Relaxed point defects in GeSi3 (P-4m2)

Each is one defect in a periodic cell, named by the atoms that it adds and removes. Nearby atoms may have rearranged, and its site needn't be the most stable one. Unless it was free, the lattice is the bulk crystal's, which may come from another functional.

One interstitial Al atom (AlGe12Si36, charge +1), relaxed in HSE06:
49
Lattice="-3.8848 -7.7696 -5.4928 3.8848 -7.7696 5.4928 -7.7696 3.8848 5.4928" pbc="T T T"
Al -3.909 -7.769 -2.754
Si -5.846 -5.814 -2.742
Si -1.946 -11.651 -1.409
Si -5.819 -3.879 -1.4
Si -1.951 -3.891 -1.435
Si -5.941 -7.776 -1.33
Si -1.873 -7.764 -1.342
Ge -3.875 -11.653 0.006
Ge -7.77 -3.881 -0.009
Ge -3.868 -3.888 -0.01
Ge -3.904 -7.772 0.073
Si -0.001 -13.503 1.321
Si -0.001 -2.035 1.323
Si -3.884 -9.733 1.423
Si 0.008 -9.713 1.411
Si -7.77 -5.8 1.409
Si -3.882 -5.798 1.414
Si 0.007 -5.829 1.42
Si -3.89 -1.954 1.385
Si -7.756 -1.939 1.379
Si -5.827 -9.707 2.747
Si -9.705 -5.833 2.748
Si -5.821 -5.807 2.741
Si -5.82 -1.954 2.742
Si -1.959 -1.973 2.749
Si -9.691 -1.922 2.728
Si -1.936 -9.712 2.751
Si -1.937 -5.827 2.754
Si 1.939 -5.834 2.774
Si -5.788 -7.756 4.048
Si -5.807 -11.655 4.056
Si -1.935 -7.772 4.081
Si 1.912 -7.782 4.081
Si -5.816 -3.882 4.094
Si -1.939 -3.898 4.1
Si -5.811 -0.009 4.058
Ge -7.739 -7.672 5.415
Ge -7.763 -0.1 5.417
Ge -3.875 -7.766 5.483
Ge -0.007 -7.778 5.5
Ge -3.886 -3.888 5.506
Ge -7.702 -3.881 5.559
Ge -3.978 -0.01 5.593
Si -3.88 -5.836 6.887
Si -0.004 -5.835 6.877
Si -3.897 -1.974 6.93
Si -5.814 -5.837 8.235
Si -1.937 -5.831 8.229
Ge -3.88 -3.881 10.923

One interstitial Al atom (AlGe12Si36, charge +3), relaxed in HSE06:
49
Lattice="-3.8848 -7.7696 -5.4928 3.8848 -7.7696 5.4928 -7.7696 3.8848 5.4928" pbc="T T T"
Si -1.939 -9.735 -2.718
Si -5.919 -5.857 -2.656
Si -1.944 -5.847 -2.679
Si -1.968 -11.69 -1.411
Si -5.822 -7.821 -1.378
Si -1.941 -7.815 -1.379
Si -5.794 -3.874 -1.405
Si -1.946 -3.88 -1.383
Ge -0.045 -11.635 0.019
Ge -3.886 -7.785 0.012
Ge -0.001 -7.766 0.015
Ge -7.729 -3.932 0.007
Ge -3.886 -3.919 0.029
Ge -0.011 -3.905 0.02
Ge -0.036 -0.04 0.021
Si -3.852 -9.729 1.391
Si 0.025 -9.697 1.416
Si -7.796 -5.871 1.42
Si -3.855 -5.863 1.406
Si -0.01 -5.839 1.413
Si -3.855 -1.968 1.394
Si 0.017 -1.981 1.434
Si -0.088 -13.597 1.492
Si -7.684 -1.962 1.483
Si -5.82 -9.739 2.701
Si -1.929 -9.735 2.733
Si -5.818 -5.775 2.699
Si 1.93 -5.839 2.744
Si 1.943 -9.723 2.775
Si -1.937 -5.845 2.766
Si -5.729 -1.982 2.817
Si -1.934 -1.964 2.756
Si -5.821 -11.749 4.018
Si -5.832 -7.734 4.034
Si -1.906 -7.806 4.061
Si 1.922 -7.762 4.075
Si -5.819 -3.919 4.136
Si -1.929 -3.904 4.086
Si -5.834 -0.039 4.128
Al -5.836 -9.749 5.52
Ge -3.837 -7.771 5.495
Ge -0.001 -7.792 5.515
Ge -3.855 -3.895 5.499
Ge -0.008 -3.896 5.502
Ge -3.877 -0.025 5.504
Si -3.913 -5.828 6.904
Si 0.003 -5.838 6.877
Si -3.912 -1.963 6.9
Si -1.945 -5.942 8.196
